Relaxed structures from a DFT study of the coincidence interface of Cu(111) with Al-terminated α-Al2O3(0001)

They can include metastable forms and reference structures, such as a clean host or a free molecule. Learned potentials proposed many of the starting structures, and made any amorphous part.

A slab (Al32Cu55O48), relaxed in r2SCAN with the first 135 atoms held:
135
Lattice="8.8491 2.1896 0 -6.3208 6.5688 0 0 0 29.1444" pbc="T T F"
Cu 1.18 1.61 6.002
Cu -3.876 5.989 5.999
Cu -1.354 1.614 5.992
Cu 3.708 1.616 6.003
Cu 6.236 1.612 5.981
Cu -2.619 3.798 6.008
Cu -0.091 3.797 6.012
Cu 2.435 3.797 6.007
Cu 4.96 3.803 5.991
Cu -1.351 5.985 6.007
Cu 1.174 5.982 5.997
Cu 3.695 5.988 6.001
Cu 2.442 8.18 5.973
Cu -0.087 0.881 8.022
Cu 2.453 0.886 8.035
Cu 6.227 3.076 8.004
Cu -2.61 5.255 8.047
Cu 4.951 5.254 8.043
Cu 1.182 7.441 8.014
Cu -1.336 7.458 8.037
Cu 3.704 7.45 8.022
Cu -1.356 3.074 8.06
Cu 1.174 3.06 8.059
Cu 3.695 3.078 8.056
Cu 2.434 5.25 8.05
Cu -0.094 5.251 8.052
Cu 7.473 2.328 10.03
Cu -0.089 2.33 10.104
Cu 2.44 2.332 10.133
Cu 4.958 2.375 10.083
Cu -3.877 4.516 10.077
Cu 1.169 4.516 10.104
Cu 6.205 4.53 10.073
Cu -5.132 6.723 10.056
Cu -2.57 6.732 10.065
Cu -0.07 6.7 10.086
Cu 2.454 6.707 10.079
Cu -1.355 4.533 10.169
Cu 3.68 4.542 10.159
Cu -1.433 1.569 12.05
Cu -3.778 6.002 12.028
Cu 6.145 1.62 12.078
Cu 2.41 8.195 12.054
Cu 1.184 1.55 12.181
Cu 3.718 1.609 12.191
Cu -2.611 3.765 12.223
Cu -0.044 3.788 12.221
Cu 2.419 3.792 12.225
Cu 4.931 3.833 12.226
Cu 1.209 5.941 12.168
Cu -1.317 6.013 12.241
Cu 3.743 6.035 12.256
Cu 1.045 7.569 13.94
Cu -0.329 2.169 13.977
Cu -5.033 5.684 13.952
Al 4.435 1.112 14.683
Al -3.183 3.321 14.693
Al 1.263 4.404 14.685
O 3.399 2.262 15.458
O 0.775 2.909 15.505
O -1.648 3.63 15.475
O 5.202 4.033 15.458
O -4.249 4.488 15.472
O 2.77 4.722 15.472
O 0.224 5.555 15.477
O -2.358 6.202 15.463
O -0.326 8.02 15.452
O -1.051 1.187 15.578
O -4.805 6.922 15.563
O 2.066 7.295 15.598
Al -1.264 5.132 16.331
Al -0.001 0.04 16.36
Al 1.965 1.883 16.357
Al 6.248 2.979 16.355
Al 3.164 6.139 16.398
Al 3.789 3.666 16.572
Al -3.71 5.872 16.642
Al -0.685 2.645 16.7
Al 0.594 6.883 16.682
O 7.398 1.91 17.649
O 2.867 0.816 17.708
O 0.457 1.427 17.659
O 4.96 2.609 17.666
O 2.29 3.186 17.675
O -0.296 4.104 17.696
O 6.716 4.301 17.722
O -2.649 4.805 17.678
O 4.123 5.205 17.684
O 1.779 5.896 17.727
O -0.86 6.491 17.688
O 3.514 7.677 17.656
Al 4.432 1.121 18.551
Al -3.174 3.322 18.558
Al 1.26 4.383 18.56
Al -0.002 0.017 18.81
Al 1.929 1.842 18.988
Al 6.299 2.974 18.991
Al -1.268 5.133 18.981
Al 3.139 6.195 19.003
O 5.832 1.463 19.893
O 3.451 2.151 19.906
O 0.856 3.004 19.896
O -1.781 3.649 19.914
O 5.274 4.137 19.912
O -4.169 4.355 19.898
O 2.642 4.723 19.914
O 0.272 5.428 19.917
O -2.297 6.316 19.911
O 1.381 0.384 19.972
O 7.838 3.227 19.97
O 2.147 7.399 19.974
Al -0.637 2.584 20.943
Al 3.789 3.67 20.928
Al -3.788 5.857 20.945
Al 0.621 6.95 20.945
Al 4.422 1.116 21.147
Al -3.165 3.306 21.152
Al 1.26 4.399 21.153
Al -0.004 0.021 21.294
O -2.047 2.318 22.121
O 4.714 2.578 22.111
O 2.381 3.415 22.114
O -0.153 3.927 22.115
O -2.866 4.766 22.115
O 4.272 5.017 22.115
O 1.557 5.861 22.124
O -0.785 6.697 22.113
O -3.313 7.212 22.119
O 0.296 1.505 22.178
O -5.189 5.588 22.179
O 1.089 8.297 22.178
Al 1.907 1.853 22.399
Al 6.303 2.95 22.398
Al -1.267 5.13 22.365
Al 3.156 6.208 22.403

A slab (Al32Cu56O48), relaxed in r2SCAN with the first 136 atoms held:
136
Lattice="8.8491 2.1896 0 -6.3208 6.5688 0 0 0 29.1444" pbc="T T F"
Cu 2.538 1.461 5.895
Cu -2.524 5.841 5.912
Cu 0.004 1.463 5.888
Cu 5.063 1.465 5.901
Cu 1.267 3.646 5.901
Cu -1.263 3.652 5.912
Cu 3.795 3.651 5.912
Cu 6.32 3.657 5.895
Cu -5.054 5.838 5.888
Cu 0.002 5.839 5.912
Cu 2.527 5.835 5.895
Cu 5.054 5.843 5.901
Cu 1.264 8.031 5.888
Cu 1.276 0.733 7.918
Cu -2.537 2.931 7.948
Cu 0.005 2.915 7.937
Cu 2.538 2.91 7.946
Cu 5.065 2.933 7.946
Cu 7.582 2.929 7.918
Cu -3.796 5.112 7.937
Cu 1.263 5.096 7.948
Cu 3.782 5.11 7.946
Cu -2.512 7.305 7.948
Cu 0.006 7.305 7.937
Cu 2.527 7.292 7.918
Cu -1.262 5.111 7.959
Cu 0.003 0.002 9.921
Cu -1.278 2.203 9.972
Cu 1.269 2.185 10
Cu 3.832 2.204 10.005
Cu 6.328 2.196 10
Cu 2.524 4.342 10.005
Cu -2.545 4.402 10.017
Cu -0.006 4.354 10.017
Cu 5.029 4.406 10.005
Cu -3.772 6.579 9.972
Cu -1.234 6.576 10.017
Cu 1.265 6.551 9.972
Cu 3.789 6.572 10
Cu -0.046 1.467 11.984
Cu 2.61 1.502 12.011
Cu 6.249 3.699 12.011
Cu 2.527 5.752 12.011
Cu -5.025 5.879 11.984
Cu 1.286 7.986 11.984
Cu -1.319 3.624 12.071
Cu 3.795 3.651 12.13
Cu 0.055 5.805 12.071
Cu -2.521 5.904 12.071
Cu 5.094 1.46 12.165
Cu 1.248 3.622 12.165
Cu 5.043 5.872 12.165
Cu 1.302 0.909 13.862
Cu 7.416 2.863 13.862
Cu -1.262 5.111 13.917
Cu 2.666 7.181 13.862
Al 4.377 1.154 14.63
Al 1.342 4.395 14.63
Al 5.666 5.404 14.63
O 2.849 0.749 15.425
O 6.781 4.283 15.425
O 1.755 5.921 15.425
O 4.89 2.576 15.479
O 2.316 3.241 15.479
O -0.216 4.105 15.457
O -2.655 4.708 15.457
O 4.179 5.137 15.479
O -0.914 6.519 15.457
O 0.471 1.487 15.58
O 7.33 1.855 15.58
O 3.583 7.611 15.58
Al -0.637 2.641 16.338
Al 3.795 3.651 16.339
Al -3.713 5.804 16.338
Al 0.565 6.887 16.338
Al 0.003 0.002 16.372
Al 1.937 1.9 16.636
Al 6.24 2.917 16.636
Al 3.208 6.136 16.636
Al -1.262 5.111 16.674
O -0.988 1.105 17.649
O -4.867 6.876 17.649
O 2.07 7.351 17.649
O 3.38 2.29 17.681
O 0.742 2.893 17.695
O -1.596 3.566 17.666
O 5.18 3.972 17.681
O -4.184 4.484 17.695
O 2.824 4.69 17.681
O 0.243 5.593 17.666
O -2.432 6.173 17.666
O -0.343 7.955 17.695
Al 4.414 1.102 18.546
Al 1.278 4.39 18.546
Al 5.693 5.461 18.546
Al 0.003 0.002 18.803
Al -0.608 2.579 18.978
Al 3.795 3.651 18.97
Al -3.781 5.81 18.978
Al 0.604 6.943 18.978
O 3.017 0.748 19.885
O -2.151 2.239 19.885
O 4.823 2.466 19.903
O 2.255 3.353 19.903
O -0.115 4.056 19.893
O -2.748 4.645 19.893
O 4.307 5.134 19.903
O 1.67 5.776 19.885
O -0.922 6.631 19.893
O 0.381 1.382 19.963
O -5.312 5.553 19.963
O 1.146 8.398 19.963
Al 1.906 1.83 20.933
Al 6.316 2.926 20.933
Al -1.262 5.111 20.911
Al 3.162 6.197 20.933
Al 4.426 1.095 21.138
Al -3.156 3.286 21.138
Al 1.266 4.382 21.138
Al 0.003 0.002 21.287
O 5.84 1.57 22.109
O 3.312 2.084 22.102
O 0.97 2.92 22.109
O -1.744 3.765 22.099
O 5.393 4.016 22.102
O 2.68 4.853 22.102
O 0.145 5.365 22.099
O -2.185 6.201 22.099
O 4.575 6.463 22.109
O 1.438 0.484 22.169
O 7.716 3.193 22.169
O 2.231 7.275 22.169
Al -0.629 2.574 22.386
Al 3.795 3.651 22.354
Al -3.775 5.831 22.386
Al 0.619 6.927 22.386

A slab (Al32Cu56O48), relaxed in r2SCAN with the first 136 atoms held:
136
Lattice="8.8491 2.1896 0 -6.3208 6.5688 0 0 0 29.1444" pbc="T T F"
Cu 5.053 4.382 5.906
Cu 3.783 6.567 5.916
Cu -1.267 2.196 5.919
Cu 1.264 2.185 5.916
Cu 3.79 2.187 5.906
Cu 6.317 2.194 5.916
Cu 8.845 2.189 5.902
Cu -2.53 4.379 5.933
Cu -0.006 4.38 5.933
Cu 2.52 4.378 5.906
Cu -3.792 6.563 5.919
Cu -1.269 6.566 5.933
Cu 1.253 6.567 5.919
Cu -0.001 1.46 7.948
Cu 2.534 1.453 7.944
Cu 3.788 3.649 7.943
Cu 6.316 3.661 7.944
Cu -5.062 5.835 7.948
Cu 2.513 5.832 7.944
Cu 1.257 8.03 7.948
Cu 5.056 1.467 7.958
Cu 1.264 3.641 7.958
Cu -1.265 3.658 7.983
Cu -2.526 5.83 7.983
Cu -0.015 5.837 7.983
Cu 5.043 5.838 7.958
Cu 1.27 0.731 9.988
Cu -2.549 2.941 10.004
Cu 0.002 2.92 10.01
Cu 2.543 2.898 10.006
Cu 5.06 2.946 10.006
Cu 7.574 2.927 9.988
Cu -3.799 5.102 10.01
Cu 1.248 5.083 10.004
Cu 3.76 5.102 10.006
Cu -2.506 7.301 10.004
Cu -0.009 7.303 10.01
Cu 2.52 7.288 9.988
Cu -1.269 5.108 10.116
Cu -1.324 2.233 12.012
Cu 1.291 2.192 12.042
Cu 6.298 2.215 12.042
Cu 8.845 2.189 12.032
Cu 1.25 6.498 12.012
Cu 3.774 6.539 12.042
Cu -3.732 6.595 12.012
Cu 3.836 2.146 12.092
Cu 2.463 4.358 12.092
Cu 5.065 4.441 12.092
Cu 0.003 4.343 12.191
Cu -2.568 4.39 12.191
Cu -1.242 6.592 12.191
Cu -0.043 1.604 13.889
Cu 3.788 3.649 13.921
Cu -4.917 5.799 13.889
Cu 1.153 7.922 13.889
Al -3.139 3.347 14.614
Al 1.192 4.369 14.614
Al -1.859 7.609 14.614
O 0.778 2.847 15.435
O -4.251 4.467 15.435
O -0.333 8.012 15.435
O 3.437 2.24 15.456
O -1.654 3.619 15.47
O 5.184 4.049 15.456
O 2.743 4.657 15.456
O 0.214 5.52 15.47
O -2.366 6.186 15.47
O -1.056 1.147 15.572
O -4.805 6.905 15.572
O 2.055 7.273 15.572
Al 1.963 1.87 16.343
Al 6.241 2.957 16.343
Al -1.269 5.108 16.323
Al 3.16 6.119 16.343
Al 8.845 2.189 16.369
Al -0.682 2.625 16.633
Al -3.712 5.842 16.633
Al 0.588 6.858 16.633
Al 3.788 3.649 16.672
O 0.456 1.408 17.646
O 7.394 1.884 17.646
O 3.513 7.654 17.646
O 2.87 0.803 17.693
O 4.958 2.588 17.667
O 2.285 3.166 17.667
O -0.298 4.07 17.676
O 6.711 4.276 17.693
O -2.653 4.787 17.676
O 4.121 5.192 17.667
O 1.783 5.867 17.693
O -0.855 6.468 17.676
Al -3.167 3.299 18.543
Al 1.247 4.369 18.543
Al -1.886 7.657 18.543
Al 8.845 2.189 18.801
Al 1.923 1.817 18.978
Al 6.307 2.95 18.978
Al -1.269 5.108 18.963
Al 3.134 6.18 18.978
O 5.831 1.442 19.883
O 3.448 2.128 19.892
O 0.855 2.983 19.883
O -1.781 3.626 19.899
O 5.274 4.115 19.892
O 2.641 4.703 19.892
O 0.271 5.406 19.899
O -2.297 6.293 19.899
O 4.678 6.521 19.883
O 1.38 0.361 19.961
O 7.839 3.207 19.961
O 2.145 7.378 19.961
Al -0.637 2.563 20.93
Al 3.788 3.649 20.91
Al -3.789 5.834 20.93
Al 0.62 6.929 20.93
Al 4.421 1.095 21.135
Al 1.26 4.377 21.135
Al 5.683 5.474 21.135
Al 8.845 2.189 21.284
O -2.048 2.297 22.106
O 4.712 2.558 22.097
O 2.381 3.394 22.097
O -0.153 3.907 22.099
O -2.867 4.744 22.099
O 4.271 4.995 22.097
O 1.556 5.839 22.106
O -0.786 6.675 22.099
O -3.314 7.189 22.106
O 0.296 1.484 22.166
O -5.19 5.566 22.166
O 1.088 8.275 22.166
Al 1.908 1.832 22.384
Al 6.301 2.929 22.384
Al -1.269 5.108 22.351
Al 3.155 6.185 22.384

A slab (Al32Cu56O48), relaxed in r2SCAN with the first 136 atoms held:
136
Lattice="8.8491 2.1896 0 -6.3208 6.5688 0 0 0 29.1444" pbc="T T F"
Cu 5.706 4.033 5.976
Cu 4.443 6.222 5.976
Cu -0.616 1.843 5.963
Cu 1.914 1.843 5.96
Cu 4.443 1.845 5.965
Cu 6.975 1.846 5.964
Cu -1.879 4.032 5.976
Cu 0.647 4.032 5.965
Cu 3.18 4.033 5.963
Cu -5.669 6.22 5.965
Cu -3.142 6.22 5.963
Cu -0.62 6.224 5.964
Cu 1.914 6.216 5.964
Cu 0.649 1.117 7.993
Cu 3.175 1.11 7.993
Cu -3.143 3.302 8.018
Cu -0.615 3.305 8.025
Cu 1.918 3.301 7.993
Cu 4.445 3.301 8.025
Cu 6.97 3.305 8.004
Cu -4.409 5.49 8.025
Cu -1.88 5.49 8.004
Cu 0.632 5.492 8.001
Cu 3.18 5.491 8.004
Cu -0.606 7.697 8.001
Cu 1.923 7.666 8.001
Cu 8.242 2.538 10.016
Cu 1.881 4.774 10.016
Cu -1.852 6.975 10.016
Cu 0.65 6.952 10.045
Cu 3.179 2.537 10.056
Cu -1.891 2.572 10.072
Cu 0.68 2.591 10.056
Cu 5.715 2.596 10.106
Cu -3.136 4.752 10.072
Cu -0.639 4.758 10.106
Cu 4.448 4.773 10.072
Cu 3.194 6.932 10.106
Cu -4.438 6.969 10.056
Cu -0.583 1.752 11.966
Cu 3.084 4.05 11.966
Cu -3.08 6.294 11.966
Cu 7.009 1.847 12.115
Cu 1.899 6.186 12.115
Cu -0.638 6.253 12.115
Cu 1.914 1.843 12.225
Cu 4.459 1.864 12.22
Cu -1.908 4.021 12.232
Cu 0.623 4.036 12.22
Cu 5.712 4.063 12.232
Cu -5.661 6.197 12.22
Cu 4.466 6.202 12.232
Cu -0.626 2.807 13.976
Cu 4.019 3.56 13.976
Cu -3.972 5.729 13.976
Cu 0.65 6.952 13.999
Al 0 0.036 14.75
Al -3.143 3.302 14.746
Al 1.306 4.404 14.75
Al -1.885 7.657 14.75
O -1.048 1.216 15.463
O 3.396 2.273 15.503
O 0.801 2.911 15.503
O -1.615 3.638 15.523
O 5.233 4.001 15.523
O -4.197 4.458 15.523
O 2.852 4.721 15.463
O 0.237 5.566 15.5
O -2.383 6.16 15.463
O -4.775 6.913 15.503
O 2.056 7.288 15.5
O -0.344 8.002 15.5
Al 1.914 1.843 16.417
Al 6.351 2.934 16.418
Al -1.25 5.14 16.418
Al 3.169 6.212 16.418
Al -0.613 2.576 16.75
Al 3.812 3.664 16.75
Al -3.778 5.857 16.75
Al 0.65 6.952 16.755
O 2.893 0.817 17.696
O 0.536 1.508 17.696
O 7.321 1.914 17.695
O 4.966 2.602 17.7
O 2.313 3.203 17.696
O -0.269 4.106 17.7
O 6.742 4.296 17.701
O -2.625 4.797 17.701
O 4.153 5.193 17.701
O 1.8 5.883 17.695
O -0.851 6.49 17.695
O 3.574 7.579 17.7
Al 0.02 0.018 18.592
Al 4.442 1.115 18.592
Al -3.143 3.302 18.589
Al 1.28 4.396 18.592
Al 1.914 1.843 19.015
Al 6.338 2.939 19.016
Al -1.247 5.126 19.016
Al 3.179 6.221 19.016
O 1.405 0.356 19.92
O -0.968 1.049 19.921
O 5.83 1.451 19.92
O 3.456 2.145 19.92
O 0.881 3.027 19.92
O -1.756 3.641 19.921
O 5.306 4.122 19.921
O -4.129 4.334 19.921
O 2.668 4.735 19.921
O 0.295 5.43 19.92
O -2.279 6.312 19.921
O 2.145 7.406 19.92
Al -0.615 2.572 20.941
Al 3.81 3.668 20.941
Al -3.775 5.857 20.941
Al 0.65 6.952 20.942
Al 0.017 0.018 21.177
Al 4.442 1.113 21.177
Al -3.143 3.302 21.177
Al 1.282 4.397 21.177
O 0.315 1.484 22.128
O -2.022 2.312 22.129
O 4.74 2.579 22.128
O 2.402 3.406 22.128
O -0.136 3.922 22.128
O -2.845 4.768 22.129
O 4.288 5.017 22.129
O -5.183 5.596 22.128
O 1.58 5.863 22.129
O -0.758 6.691 22.129
O -3.297 7.206 22.128
O 1.128 8.301 22.129
Al 1.914 1.843 22.394
Al 6.338 2.938 22.395
Al -1.247 5.127 22.395
Al 3.178 6.222 22.395

A slab (Al32Cu57O48), relaxed in r2SCAN with the first 137 atoms held:
137
Lattice="8.8491 2.1896 0 -6.3208 6.5688 0 0 0 29.1444" pbc="T T F"
Cu -2.601 3.102 6.091
Cu -3.873 5.289 6.115
Cu 1.193 0.909 6.104
Cu -0.072 3.1 6.091
Cu 2.451 3.106 6.082
Cu 4.98 3.1 6.073
Cu 7.514 3.101 6.089
Cu -1.345 5.285 6.095
Cu 1.182 5.294 6.094
Cu 3.717 5.298 6.089
Cu -2.607 7.477 6.096
Cu -0.078 7.476 6.082
Cu 2.449 7.478 6.109
Cu -0.07 0.183 8.136
Cu -1.332 2.374 8.137
Cu 1.205 2.373 8.127
Cu 3.706 2.372 8.115
Cu 6.249 2.368 8.102
Cu -2.608 4.558 8.146
Cu -0.087 4.554 8.136
Cu 2.447 4.582 8.121
Cu 4.985 4.553 8.111
Cu -1.339 6.739 8.12
Cu 1.184 6.745 8.152
Cu -3.867 6.752 8.17
Cu 3.71 6.75 8.155
Cu 4.964 1.634 10.123
Cu 3.686 3.846 10.131
Cu -0.033 1.646 10.17
Cu 2.461 1.634 10.25
Cu -1.377 3.834 10.222
Cu 6.264 3.819 10.168
Cu 1.199 3.85 10.153
Cu -5.144 6.022 10.222
Cu -2.573 6.034 10.208
Cu -0.08 5.99 10.202
Cu 4.98 5.969 10.174
Cu 1.2 8.217 10.173
Cu 2.452 6.046 10.256
Cu 4.888 3.1 12.084
Cu -0.024 3.158 12.145
Cu -3.823 5.182 12.113
Cu -0.135 7.509 12.125
Cu 2.408 3.12 12.245
Cu 7.617 3.132 12.194
Cu 1.201 5.268 12.336
Cu 3.726 5.289 12.3
Cu 1.205 0.888 12.381
Cu -2.617 3.039 12.428
Cu -1.335 5.287 12.363
Cu -2.609 7.475 12.431
Cu 2.471 7.509 12.403
Cu 6.179 2.625 13.958
Cu 3.744 3.682 14.148
Cu -3.937 6.168 14.148
Cu 0.822 6.816 14.12
Cu -0.912 2.466 14.153
Al 4.297 1.127 14.998
Al 8.76 2.229 14.968
Al 1.158 4.405 14.956
Al 5.574 5.56 14.973
O 1.429 0.387 15.749
O 5.85 1.509 15.726
O 3.268 2.322 15.736
O 0.653 2.908 15.682
O -1.73 3.655 15.733
O 5.119 4.039 15.74
O -4.336 4.533 15.691
O 2.704 4.746 15.705
O 0.112 5.603 15.71
O -2.489 6.207 15.741
O 1.939 7.318 15.75
O 7.684 3.375 15.762
Al 1.784 1.89 16.646
Al -1.361 5.156 16.64
Al 3.067 6.245 16.636
Al 6.209 2.98 16.725
Al -0.736 2.614 16.969
Al 3.679 3.699 16.968
Al -3.896 5.886 16.973
Al 0.536 6.979 16.97
O 2.768 0.853 17.931
O 0.41 1.546 17.927
O 7.187 1.937 17.947
O 4.832 2.645 17.947
O 2.184 3.239 17.923
O -0.386 4.138 17.922
O 6.624 4.332 17.95
O -2.744 4.824 17.929
O 4.039 5.228 17.919
O 1.684 5.916 17.924
O -0.967 6.526 17.918
O 3.456 7.612 17.928
Al 4.317 1.143 18.822
Al 8.748 2.24 18.82
Al 1.16 4.433 18.82
Al 5.583 5.528 18.825
Al 1.792 1.876 19.245
Al -1.369 5.159 19.242
Al 3.055 6.256 19.241
Al 6.217 2.97 19.276
O 2.548 4.769 20.149
O 0.174 5.463 20.148
O -2.4 6.344 20.15
O 1.282 0.39 20.151
O 5.705 1.481 20.159
O 3.333 2.178 20.154
O 0.759 3.061 20.151
O 7.761 3.273 20.16
O -1.877 3.675 20.155
O 5.183 4.157 20.16
O 4.597 6.556 20.151
O 2.024 7.439 20.153
Al -0.735 2.607 21.176
Al 3.687 3.701 21.176
Al -3.897 5.89 21.17
Al 0.529 6.984 21.175
Al 4.32 1.146 21.41
Al 8.746 2.241 21.409
Al 1.16 4.43 21.404
Al 5.585 5.526 21.411
O 0.195 1.517 22.363
O -2.144 2.345 22.364
O 4.619 2.612 22.363
O 2.28 3.44 22.36
O -0.257 3.956 22.36
O -2.967 4.803 22.36
O 4.166 5.051 22.364
O -5.303 5.629 22.36
O 1.458 5.895 22.358
O -0.88 6.723 22.362
O -3.419 7.239 22.359
O 1.006 8.335 22.363
Al 1.793 1.876 22.626
Al 6.217 2.971 22.634
Al -1.368 5.16 22.627
Al 3.056 6.256 22.626

A slab (Al32Cu94O48), relaxed in r2SCAN with the first 174 atoms held:
174
Lattice="8.8491 2.1896 0 -6.3208 6.5688 0 0 0 32.5312" pbc="T T F"
Cu -1.266 1.46 5.014
Cu 2.527 8.029 5.015
Cu 1.263 1.461 5.014
Cu 3.791 1.462 5.015
Cu -0.001 3.65 5.009
Cu -2.528 3.651 5.015
Cu 2.528 3.651 5.009
Cu 5.057 3.651 5.014
Cu -3.794 5.841 5.011
Cu -1.266 5.841 5.014
Cu 1.262 5.841 5.009
Cu 3.791 5.841 5.014
Cu -0.002 8.031 5.014
Cu 1.265 2.92 7.049
Cu -0.003 5.109 7.049
Cu 2.527 5.113 7.049
Cu -0.001 0.73 7.055
Cu 2.526 0.73 7.056
Cu -1.264 2.921 7.056
Cu 3.791 2.922 7.056
Cu 6.32 2.921 7.055
Cu -2.53 5.112 7.056
Cu 5.057 5.112 7.055
Cu -1.267 7.302 7.055
Cu 1.262 7.299 7.056
Cu 3.793 7.3 7.056
Cu 0.005 2.188 9.105
Cu 2.527 2.189 9.111
Cu 5.054 2.193 9.113
Cu 7.583 2.19 9.113
Cu -3.791 4.382 9.117
Cu -1.267 4.382 9.111
Cu 1.263 4.381 9.098
Cu 3.791 4.388 9.105
Cu 6.321 4.381 9.113
Cu -5.058 6.568 9.117
Cu -2.532 6.572 9.117
Cu -0.007 6.567 9.105
Cu 2.529 6.572 9.111
Cu -1.255 1.461 11.166
Cu 1.269 1.454 11.181
Cu 3.788 1.462 11.183
Cu 0.001 3.649 11.155
Cu -2.527 3.654 11.183
Cu 2.528 3.654 11.155
Cu 5.05 3.66 11.166
Cu -3.794 5.841 11.189
Cu -1.275 5.839 11.181
Cu 1.26 5.84 11.155
Cu 3.795 5.85 11.181
Cu -0.007 8.021 11.166
Cu 2.529 8.027 11.183
Cu 0.01 0.724 13.247
Cu -1.252 2.928 13.225
Cu 1.27 2.916 13.209
Cu 3.779 2.929 13.225
Cu 6.32 2.921 13.185
Cu -0.009 5.107 13.209
Cu 2.528 5.12 13.209
Cu 5.056 5.124 13.247
Cu -1.277 7.294 13.247
Cu 1.262 7.286 13.225
Cu 2.53 0.72 13.276
Cu -2.541 5.114 13.276
Cu 3.799 7.309 13.276
Cu 5.037 2.21 15.24
Cu 7.576 2.166 15.24
Cu 1.263 4.381 15.223
Cu 6.345 4.387 15.24
Cu 0.022 2.196 15.273
Cu 2.511 2.171 15.314
Cu -1.275 4.405 15.314
Cu 3.776 4.399 15.273
Cu -0.009 6.548 15.273
Cu 2.553 6.567 15.314
Cu -3.788 4.379 15.388
Cu -5.063 6.566 15.388
Cu -2.531 6.577 15.388
Cu -1.258 1.392 17.237
Cu 5.112 3.692 17.237
Cu -0.065 8.059 17.237
Cu 2.459 3.648 17.284
Cu 0.03 3.711 17.284
Cu 1.299 5.783 17.284
Cu 3.776 1.53 17.44
Cu -2.462 3.63 17.44
Cu 2.475 7.983 17.44
Cu 1.19 1.435 17.492
Cu -3.794 5.841 17.48
Cu 3.851 5.79 17.492
Cu -1.252 5.918 17.492
Cu -0.691 2.562 19.167
Cu 3.815 3.598 19.167
Cu 0.665 6.983 19.167
Al -3.19 3.36 19.934
Al 1.263 4.381 19.893
Al -6.244 6.558 19.934
Al -1.948 7.604 19.934
O -1.043 1.159 20.61
O 0.771 2.889 20.628
O 5.206 3.995 20.61
O -4.273 4.469 20.626
O 2.801 4.7 20.628
O 0.217 5.553 20.628
O -2.366 6.112 20.626
O -4.742 6.941 20.626
O -0.374 7.989 20.61
O 3.382 2.272 20.656
O -1.622 3.6 20.656
O 2.03 7.27 20.656
Al 6.32 2.921 21.532
Al 1.893 1.827 21.566
Al -1.264 5.113 21.566
Al 3.16 6.203 21.566
Al -3.794 5.841 21.788
Al -0.633 2.555 21.905
Al 3.792 3.652 21.905
Al 0.63 6.936 21.905
O 2.874 0.798 22.827
O 0.514 1.498 22.842
O 7.299 1.903 22.824
O 4.948 2.582 22.824
O 2.29 3.189 22.837
O -0.283 4.088 22.837
O 6.712 4.278 22.824
O -2.646 4.777 22.827
O 4.135 5.173 22.842
O 1.782 5.867 22.837
O -0.859 6.471 22.842
O 3.561 7.568 22.827
Al 4.416 1.093 23.722
Al -3.161 3.294 23.722
Al 1.263 4.381 23.738
Al -6.315 6.566 23.722
Al 6.32 2.921 24.148
Al 1.897 1.821 24.153
Al -1.271 5.112 24.153
Al 3.163 6.21 24.153
O -0.987 1.034 25.052
O 3.438 2.13 25.053
O 0.865 3.009 25.059
O -1.774 3.622 25.053
O 5.287 4.106 25.052
O -4.147 4.319 25.057
O 2.65 4.722 25.059
O 0.274 5.411 25.059
O -2.299 6.296 25.057
O -4.935 6.907 25.057
O 2.125 7.39 25.053
O -0.511 8.003 25.052
Al -0.633 2.555 26.076
Al 3.792 3.652 26.076
Al -3.794 5.841 26.078
Al 0.63 6.936 26.076
Al -0.002 0.002 26.309
Al 4.424 1.097 26.309
Al -3.161 3.285 26.309
Al 1.263 4.381 26.317
O 0.296 1.467 27.264
O -2.041 2.295 27.262
O 4.721 2.562 27.262
O 2.385 3.39 27.266
O -0.156 3.905 27.266
O -2.863 4.751 27.263
O 4.27 5 27.264
O -5.202 5.58 27.263
O 1.561 5.848 27.266
O -0.777 6.675 27.264
O -3.315 7.191 27.263
O 1.109 8.285 27.262
Al 1.894 1.826 27.531
Al 6.32 2.921 27.529
Al -1.266 5.112 27.531
Al 3.16 6.205 27.531
